Relaxed structures: P63/mcm Y5Si3(10-10) on Pm-3m BaZrO3(100)

2 cells of Y5Si3(10-10) on 6 of BaZrO3(100), with [1-210] along [010]; the film is strained by −0.6% and −1.3% in the plane and +0.5% along its normal. The learned potential PET-MAD placed the film on the substrate, for up to three pairs of terminations. DFT then relaxed up to 6 Å on each side of the interface, with the rest of the substrate held and the rest of the film rigid, and the same atoms of each slab alone.

The interface (30 Ba, 90 O, 24 Si, 40 Y and 30 Zr atoms), relaxed in r2SCAN+rVV10:
214
Lattice="8.3894 0 0 0 12.5841 0 0 0 48" pbc="T T F"
O 2.089 2.092 7.17
O 6.283 2.092 7.17
O 2.089 6.287 7.17
O 6.283 6.287 7.17
O 2.089 10.481 7.17
O 6.283 10.481 7.17
Ba 0.007 0.002 7.32
Ba 4.201 0.002 7.32
Ba 0.007 4.197 7.32
Ba 4.201 4.197 7.32
Ba 0.007 8.392 7.32
Ba 4.201 8.392 7.32
Zr 2.098 2.097 9.212
O 4.193 2.091 9.238
Zr 6.293 2.097 9.212
O 8.388 2.091 9.238
O 2.095 4.192 9.238
O 6.29 4.192 9.238
Zr 2.098 6.291 9.212
O 4.193 6.285 9.238
Zr 6.293 6.291 9.212
O 8.388 6.285 9.238
O 2.095 8.387 9.238
O 6.29 8.387 9.238
Zr 2.098 10.486 9.212
O 4.193 10.48 9.238
Zr 6.293 10.486 9.212
O 8.388 10.48 9.238
O 2.095 12.582 9.238
O 6.29 12.582 9.238
Ba 0 -0.001 11.385
Ba 4.195 -0.001 11.385
O 2.097 2.096 11.362
O 6.292 2.096 11.362
Ba 0 4.194 11.385
Ba 4.195 4.194 11.385
O 2.097 6.29 11.362
O 6.292 6.29 11.362
Ba 0 8.389 11.385
Ba 4.195 8.389 11.385
O 2.097 10.485 11.362
O 6.292 10.485 11.362
O 2.097 0 13.452
O 6.292 0 13.452
O 0 2.097 13.452
Zr 2.097 2.097 13.452
O 4.195 2.097 13.452
Zr 6.292 2.097 13.452
O 2.097 4.195 13.452
O 6.292 4.195 13.452
O 0 6.292 13.452
Zr 2.097 6.292 13.452
O 4.195 6.292 13.452
Zr 6.292 6.292 13.452
O 2.097 8.389 13.452
O 6.292 8.389 13.452
O 0 10.487 13.452
Zr 2.097 10.487 13.452
O 4.195 10.487 13.452
Zr 6.292 10.487 13.452
Ba 0 0 15.549
Ba 4.195 0 15.549
O 2.097 2.097 15.549
O 6.292 2.097 15.549
Ba 0 4.195 15.549
Ba 4.195 4.195 15.549
O 2.097 6.292 15.549
O 6.292 6.292 15.549
Ba 0 8.389 15.549
Ba 4.195 8.389 15.549
O 2.097 10.487 15.549
O 6.292 10.487 15.549
O 2.097 0 17.647
O 6.292 0 17.647
O 0 2.097 17.647
Zr 2.097 2.097 17.647
O 4.195 2.097 17.647
Zr 6.292 2.097 17.647
O 2.097 4.195 17.647
O 6.292 4.195 17.647
O 0 6.292 17.647
Zr 2.097 6.292 17.647
O 4.195 6.292 17.647
Zr 6.292 6.292 17.647
O 2.097 8.389 17.647
O 6.292 8.389 17.647
O 0 10.487 17.647
Zr 2.097 10.487 17.647
O 4.195 10.487 17.647
Zr 6.292 10.487 17.647
Ba 0 0 19.744
Ba 4.195 0 19.744
O 2.097 2.097 19.744
O 6.292 2.097 19.744
Ba 0 4.195 19.744
Ba 4.195 4.195 19.744
O 2.097 6.292 19.744
O 6.292 6.292 19.744
Ba 0 8.389 19.744
Ba 4.195 8.389 19.744
O 2.097 10.487 19.744
O 6.292 10.487 19.744
O 2.124 8.393 21.746
Zr 6.292 2.084 21.839
O 6.29 4.207 21.788
Zr 2.085 6.289 21.811
O 8.375 6.297 21.825
O 6.266 8.381 21.756
O 0.019 10.474 21.828
Zr 6.31 10.485 21.822
O 2.101 12.566 21.801
Zr 2.094 2.1 21.853
O 4.192 2.094 21.862
O 8.388 2.093 21.853
O 2.08 4.193 21.902
O 4.179 6.27 21.888
Zr 6.282 6.308 21.851
Zr 2.112 10.459 21.851
O 4.215 10.499 21.896
O 6.305 12.578 21.899
O 6.303 2.321 23.927
Ba 4.28 4.218 23.902
Ba 8.21 4.213 23.903
O 1.965 6.554 23.873
Ba 0.001 8.384 23.871
Ba 4.213 8.381 23.921
O 6.448 10.215 23.897
Ba 0.198 12.545 23.921
Ba 4.086 12.545 23.915
O 2.072 1.89 23.954
O 6.299 6.35 23.995
O 2.101 10.412 24
O 6.323 0.012 25.355
O 2.056 4.157 25.406
Zr 1.939 6.107 25.835
Zr 6.476 10.667 25.869
Zr 6.291 1.941 25.959
Zr 2.061 2.23 26.032
O 4.023 6.406 25.996
O 4.394 10.357 26.011
O 6.055 4.196 26.063
O 2.286 12.545 26.095
Zr 6.137 6.338 26.247
O 1.81 8.274 26.206
O 6.603 8.472 26.25
Zr 2.286 10.374 26.242
O 4.19 2.05 26.263
O 8.365 2.077 26.273
O 8.297 6.117 26.369
O 0.116 10.595 26.404
Y 0.025 8.318 27.76
Y 3.354 0.385 28.04
Y 5.031 3.74 28.032
Y 3.234 7.271 28.107
Y 5.227 9.462 28.14
Y 0.195 5.227 28.579
Y 0.036 11.403 28.62
Y 8.243 2.022 28.666
Si 5.971 0.337 28.936
Si 2.417 3.258 28.973
Si 5.875 6.564 28.985
Si 2.578 10.054 28.98
Si 1.703 0.543 30.54
Si 6.727 3.727 30.539
Si 1.663 6.829 30.581
Si 6.786 9.858 30.596
Y 4.092 5.17 31.007
Y 4.326 2.007 31.051
Y 4.223 11.448 31.05
Y 4.246 8.303 31.166
Y 7.373 6.756 31.608
Y 1.064 9.765 31.605
Y 7.425 0.347 31.681
Y 1.023 3.561 31.679
Y 2.07 0.43 33.466
Si 5.119 0.426 33.466
Si 3.321 3.585 33.465
Y 6.37 3.575 33.466
Y 2.07 6.722 33.466
Si 5.119 6.718 33.466
Si 3.321 9.877 33.465
Y 6.37 9.867 33.466
Y 7.391 0.429 35.257
Y 1.049 3.573 35.255
Y 7.391 6.721 35.257
Y 1.049 9.865 35.255
Y 4.221 2.002 35.915
Y 4.22 5.149 35.917
Y 4.221 8.294 35.915
Y 4.22 11.441 35.917
Si 1.684 0.43 36.324
Si 6.758 3.577 36.325
Si 1.684 6.722 36.324
Si 6.758 9.869 36.325
Si 5.86 0.433 38.024
Si 2.583 3.573 38.017
Si 5.86 6.725 38.024
Si 2.583 9.865 38.017
Y 0.027 2 38.307
Y 0.024 5.148 38.306
Y 0.027 8.293 38.307
Y 0.024 11.44 38.306
Y 3.192 0.426 38.991
Y 5.247 3.572 38.99
Y 3.192 6.718 38.991
Y 5.247 9.864 38.99
Si 1.037 0.423 40.662
Si 7.401 3.572 40.663
Si 1.037 6.715 40.662
Si 7.401 9.864 40.663
Y 6.617 0.43 40.859
Y 1.823 3.578 40.853
Y 6.617 6.722 40.859
Y 1.823 9.87 40.853

The strained slab of P63/mcm Y5Si3(10-10) alone (24 Si and 40 Y atoms), relaxed in r2SCAN+rVV10:
64
Lattice="8.3894 0 0 0 12.5841 0 0 0 25.92" pbc="T T F"
Y 3.109 0.403 6.546
Y 5.343 3.547 6.546
Y 3.109 6.695 6.546
Y 5.343 9.839 6.546
Y 0.029 1.971 7.099
Y 0.034 5.117 7.101
Y 0.029 8.263 7.099
Y 0.034 11.409 7.101
Si 5.815 0.397 7.351
Si 2.637 3.541 7.351
Si 5.815 6.689 7.351
Si 2.637 9.833 7.351
Si 1.665 0.4 9.113
Si 6.787 3.544 9.113
Si 1.665 6.692 9.113
Si 6.787 9.837 9.113
Y 4.228 1.971 9.496
Y 4.226 5.117 9.49
Y 4.228 8.263 9.496
Y 4.226 11.41 9.49
Y 7.38 0.397 10.147
Y 1.074 3.543 10.146
Y 7.38 6.689 10.147
Y 1.074 9.835 10.146
Y 2.077 0.397 11.963
Si 5.125 0.393 11.963
Y 6.376 3.542 11.962
Si 3.328 3.552 11.961
Y 2.077 6.689 11.963
Si 5.125 6.685 11.963
Si 3.328 9.844 11.961
Y 6.376 9.834 11.962
Y 7.397 0.397 13.753
Y 1.055 3.54 13.752
Y 7.397 6.689 13.753
Y 1.055 9.832 13.752
Y 4.228 1.969 14.411
Y 4.227 5.116 14.413
Y 4.228 8.261 14.411
Y 4.227 11.408 14.413
Si 1.691 0.397 14.821
Si 6.764 3.544 14.821
Si 1.691 6.689 14.821
Si 6.764 9.836 14.821
Si 5.866 0.4 16.52
Si 2.59 3.54 16.514
Si 5.866 6.692 16.52
Si 2.59 9.832 16.514
Y 0.033 1.968 16.803
Y 0.03 5.115 16.802
Y 0.033 8.26 16.803
Y 0.03 11.407 16.802
Y 3.198 0.393 17.487
Y 5.253 3.54 17.486
Y 3.198 6.685 17.487
Y 5.253 9.832 17.486
Si 1.043 0.39 19.159
Si 7.407 3.539 19.159
Si 1.043 6.682 19.159
Si 7.407 9.831 19.159
Y 1.829 3.545 19.349
Y 1.829 9.837 19.349
Y 6.623 0.397 19.355
Y 6.623 6.689 19.355

The strained slab of P63/mcm Y5Si3(10-10) alone (24 Si and 40 Y atoms), relaxed in r2SCAN+rVV10:
64
Lattice="8.3894 0 0 0 12.5841 0 0 0 25.92" pbc="T T F"
Y 4.474 7.29 6.508
Y 8.185 9.621 6.507
Y 4.365 0.469 6.559
Y 8.294 3.861 6.558
Si 7.081 1.183 6.799
Si 5.578 3.147 6.802
Si 7.264 6.855 6.79
Si 5.394 10.057 6.789
Y 1.036 0.677 8.357
Y 3.234 3.651 8.358
Y 1.121 6.825 8.411
Y 3.149 10.085 8.412
Y 6.303 5.282 9.032
Y 6.353 11.631 9.033
Y 6.33 8.456 9.194
Si 3.719 0.566 9.401
Y 6.33 2.164 9.392
Si 0.551 3.763 9.401
Si 3.799 6.874 9.382
Si 0.47 10.039 9.38
Si 8.008 0.525 11.091
Si 4.651 3.802 11.091
Si 7.987 6.841 11.082
Si 4.672 10.07 11.082
Y 2.135 2.164 11.502
Y 2.135 5.311 11.5
Y 2.135 8.456 11.502
Y 2.135 11.603 11.5
Y 5.307 0.591 12.163
Y 7.352 3.738 12.16
Y 5.307 6.883 12.163
Y 7.352 10.03 12.16
Si 3.034 0.588 13.952
Y 8.375 0.593 13.952
Si 1.236 3.747 13.95
Y 4.285 3.737 13.951
Si 3.034 6.88 13.952
Y 8.375 6.885 13.952
Si 1.236 10.04 13.95
Y 4.285 10.029 13.951
Y 5.298 0.591 15.731
Y 7.361 3.736 15.73
Y 5.298 6.883 15.731
Y 7.361 10.028 15.73
Y 2.14 2.166 16.388
Y 2.135 5.313 16.393
Y 2.14 8.458 16.388
Y 2.135 11.605 16.393
Si 7.969 0.598 16.824
Si 4.692 3.739 16.824
Si 7.969 6.89 16.824
Si 4.692 10.031 16.824
Si 3.753 0.594 18.504
Si 0.516 3.734 18.506
Si 3.753 6.886 18.504
Si 0.516 10.026 18.506
Y 6.331 2.168 18.776
Y 6.327 5.314 18.769
Y 6.331 8.46 18.776
Y 6.327 11.606 18.769
Y 1.05 0.6 19.345
Y 3.222 3.741 19.349
Y 1.05 6.892 19.345
Y 3.222 10.034 19.349

The interface (30 Ba, 90 O, 24 Si, 40 Y and 30 Zr atoms), relaxed in r2SCAN+rVV10:
214
Lattice="8.3894 0 0 0 12.5841 0 0 0 48" pbc="T T F"
O 2.089 2.092 6.893
O 6.283 2.092 6.893
O 2.089 6.287 6.893
O 6.283 6.287 6.893
O 2.089 10.481 6.893
O 6.283 10.481 6.893
Ba 0.007 0.002 7.044
Ba 4.201 0.002 7.044
Ba 0.007 4.197 7.044
Ba 4.201 4.197 7.044
Ba 0.007 8.392 7.044
Ba 4.201 8.392 7.044
Zr 2.098 2.097 8.935
Zr 6.293 2.097 8.935
Zr 2.098 6.291 8.935
Zr 6.293 6.291 8.935
Zr 2.098 10.486 8.935
Zr 6.293 10.486 8.935
O 4.193 2.091 8.961
O 8.388 2.091 8.961
O 2.095 4.192 8.961
O 6.29 4.192 8.961
O 4.193 6.285 8.961
O 8.388 6.285 8.961
O 2.095 8.387 8.961
O 6.29 8.387 8.961
O 4.193 10.48 8.961
O 8.388 10.48 8.961
O 2.095 12.582 8.961
O 6.29 12.582 8.961
Ba 0 -0.001 11.108
Ba 4.195 -0.001 11.108
O 2.097 2.096 11.086
O 6.292 2.096 11.086
Ba 0 4.194 11.108
Ba 4.195 4.194 11.108
O 2.097 6.29 11.086
O 6.292 6.29 11.086
Ba 0 8.389 11.108
Ba 4.195 8.389 11.108
O 2.097 10.485 11.086
O 6.292 10.485 11.086
O 2.097 0 13.175
O 6.292 0 13.175
O 0 2.097 13.175
Zr 2.097 2.097 13.175
O 4.195 2.097 13.175
Zr 6.292 2.097 13.175
O 2.097 4.195 13.175
O 6.292 4.195 13.175
O 0 6.292 13.175
Zr 2.097 6.292 13.175
O 4.195 6.292 13.175
Zr 6.292 6.292 13.175
O 2.097 8.389 13.175
O 6.292 8.389 13.175
O 0 10.487 13.175
Zr 2.097 10.487 13.175
O 4.195 10.487 13.175
Zr 6.292 10.487 13.175
Ba 0 0 15.273
Ba 4.195 0 15.273
O 2.097 2.097 15.273
O 6.292 2.097 15.273
Ba 0 4.195 15.273
Ba 4.195 4.195 15.273
O 2.097 6.292 15.273
O 6.292 6.292 15.273
Ba 0 8.389 15.273
Ba 4.195 8.389 15.273
O 2.097 10.487 15.273
O 6.292 10.487 15.273
O 2.097 0 17.37
O 6.292 0 17.37
O 0 2.097 17.37
Zr 2.097 2.097 17.37
O 4.195 2.097 17.37
Zr 6.292 2.097 17.37
O 2.097 4.195 17.37
O 6.292 4.195 17.37
O 0 6.292 17.37
Zr 2.097 6.292 17.37
O 4.195 6.292 17.37
Zr 6.292 6.292 17.37
O 2.097 8.389 17.37
O 6.292 8.389 17.37
O 0 10.487 17.37
Zr 2.097 10.487 17.37
O 4.195 10.487 17.37
Zr 6.292 10.487 17.37
Ba 0 0 19.467
Ba 4.195 0 19.467
O 2.097 2.097 19.467
O 6.292 2.097 19.467
Ba 0 4.195 19.467
Ba 4.195 4.195 19.467
O 2.097 6.292 19.467
O 6.292 6.292 19.467
Ba 0 8.389 19.467
Ba 4.195 8.389 19.467
O 2.097 10.487 19.467
O 6.292 10.487 19.467
O 2.059 0.017 21.537
O 4.189 2.095 21.489
O 2.084 4.194 21.456
O 4.195 6.292 21.51
O 6.305 8.391 21.456
O 4.201 10.489 21.489
O 6.33 12.567 21.537
Zr 2.1 2.107 21.563
Zr 6.29 2.092 21.562
O 8.383 2.114 21.611
O 6.294 4.207 21.627
O 0 6.292 21.625
Zr 2.108 6.277 21.565
Zr 6.281 6.307 21.565
O 2.096 8.377 21.627
O 0.006 10.471 21.612
Zr 2.099 10.492 21.563
Zr 6.29 10.477 21.563
Ba 4.195 0 23.521
O 6.098 1.965 23.628
Ba 0.057 4.202 23.602
Ba 4.185 4.18 23.597
Ba 4.205 8.405 23.597
Ba 8.332 8.384 23.603
O 2.292 10.62 23.628
Ba 0.001 0.001 23.665
O 2.205 2.241 23.701
O 2.251 6.033 23.689
O 6.139 6.551 23.688
O 6.184 10.343 23.701
O 6.272 4.19 25.108
O 2.117 8.395 25.106
O 8.335 2.049 25.444
O 0 6.293 25.439
O 0.055 10.538 25.444
O 5.924 0.015 25.596
O 2.466 12.571 25.598
Zr 6.322 2.195 25.667
Zr 6.351 6.14 25.731
Zr 2.037 6.446 25.73
Zr 2.068 10.389 25.669
Zr 1.978 2.165 25.85
Zr 6.413 10.422 25.85
O 4.194 6.293 26.105
O 4.178 2.252 26.16
O 4.212 10.336 26.162
O 1.931 4.259 26.394
O 6.461 8.327 26.391
Y 4.196 0.002 27.1
Si 6.635 4.645 28.201
Si 1.756 7.962 28.198
Si 1.718 1.426 28.383
Y 4.233 2.989 28.399
Y 4.193 6.297 28.43
Y 4.16 9.604 28.403
Si 6.674 11.163 28.383
Y 1.104 4.475 28.581
Y 7.287 8.106 28.579
Y 7.335 1.503 29.165
Y 1.056 11.082 29.166
Si 3.231 4.695 30.858
Si 5.159 7.896 30.86
Y 2.162 1.517 31.034
Y 6.311 4.728 30.977
Y 2.079 7.863 30.976
Y 6.229 11.075 31.034
Si 5.143 1.612 31.05
Si 3.248 10.98 31.051
Y 1.052 4.697 32.718
Y 7.338 7.895 32.719
Y 7.369 1.583 32.783
Y 1.022 11.009 32.783
Y 4.195 0.004 33.423
Y 4.196 3.15 33.421
Y 4.195 6.297 33.423
Y 4.196 9.442 33.421
Si 1.647 1.58 33.857
Si 6.744 4.722 33.855
Si 1.647 7.872 33.857
Si 6.744 11.014 33.855
Si 5.843 1.58 35.434
Si 2.548 4.719 35.432
Si 5.843 7.872 35.434
Si 2.548 11.011 35.432
Y 0 0.004 35.866
Y -0.001 3.149 35.867
Y 0 6.296 35.866
Y -0.001 9.441 35.867
Y 3.172 1.573 36.519
Y 5.214 4.721 36.517
Y 3.172 7.865 36.519
Y 5.214 11.013 36.517
Si 0.952 1.578 38.318
Y 6.228 1.574 38.286
Y 2.156 4.716 38.283
Si 7.434 4.724 38.32
Si 0.952 7.87 38.318
Y 6.228 7.867 38.286
Y 2.156 11.008 38.283
Si 7.434 11.016 38.32
Y 3.208 1.571 40.268
Y 5.176 4.716 40.27
Y 3.208 7.863 40.268
Y 5.176 11.008 40.27
Y -0.001 0.005 40.689
Y 8.387 3.148 40.688
Y -0.001 6.297 40.689
Y 8.387 9.441 40.688
Si 5.98 1.579 41.091
Si 2.403 4.719 41.087
Si 5.98 7.871 41.091
Si 2.403 11.011 41.087

The strained slab of P63/mcm Y5Si3(10-10) alone (24 Si and 40 Y atoms), relaxed in r2SCAN+rVV10:
64
Lattice="8.3894 0 0 0 12.5841 0 0 0 25.92" pbc="T T F"
Si 1.8 1.55 6.5
Si 6.581 4.693 6.499
Si 1.8 7.842 6.501
Si 6.581 10.986 6.499
Y 4.207 0.002 6.942
Y 4.174 3.147 6.946
Y 4.208 6.294 6.942
Y 4.174 9.44 6.945
Y 7.39 1.603 7.33
Y 0.991 4.75 7.328
Y 7.389 7.895 7.33
Y 0.991 11.04 7.329
Y 2.007 1.578 9.296
Si 5.116 1.581 9.304
Si 3.265 4.73 9.304
Y 6.373 4.724 9.296
Y 2.008 7.87 9.297
Si 5.116 7.873 9.304
Si 3.265 11.022 9.304
Y 6.373 11.016 9.296
Y 7.352 1.577 11.066
Y 1.029 4.723 11.066
Y 7.352 7.869 11.066
Y 1.029 11.015 11.066
Y 4.19 0.006 11.739
Y 4.191 3.152 11.736
Y 4.19 6.298 11.739
Y 4.191 9.444 11.736
Si 1.643 1.582 12.172
Si 6.74 4.724 12.17
Si 1.643 7.874 12.172
Si 6.74 11.016 12.17
Si 5.838 1.582 13.749
Si 2.543 4.721 13.747
Si 5.838 7.874 13.749
Si 2.543 11.013 13.747
Y 8.385 0.006 14.181
Y 8.384 3.151 14.182
Y 8.385 6.298 14.181
Y 8.384 9.443 14.182
Y 3.168 1.575 14.834
Y 5.209 4.723 14.833
Y 3.168 7.867 14.834
Y 5.209 11.015 14.833
Si 0.947 1.58 16.634
Y 6.223 1.577 16.602
Y 2.152 4.718 16.599
Si 7.429 4.726 16.635
Si 0.947 7.872 16.634
Y 6.223 7.869 16.602
Y 2.152 11.01 16.599
Si 7.429 11.018 16.635
Y 3.204 1.573 18.584
Y 5.171 4.718 18.586
Y 3.204 7.865 18.584
Y 5.171 11.011 18.586
Y 8.384 0.007 19.004
Y 8.383 3.151 19.003
Y 8.384 6.299 19.004
Y 8.383 9.443 19.003
Si 5.976 1.581 19.406
Si 2.399 4.721 19.402
Si 5.976 7.873 19.406
Si 2.399 11.013 19.402
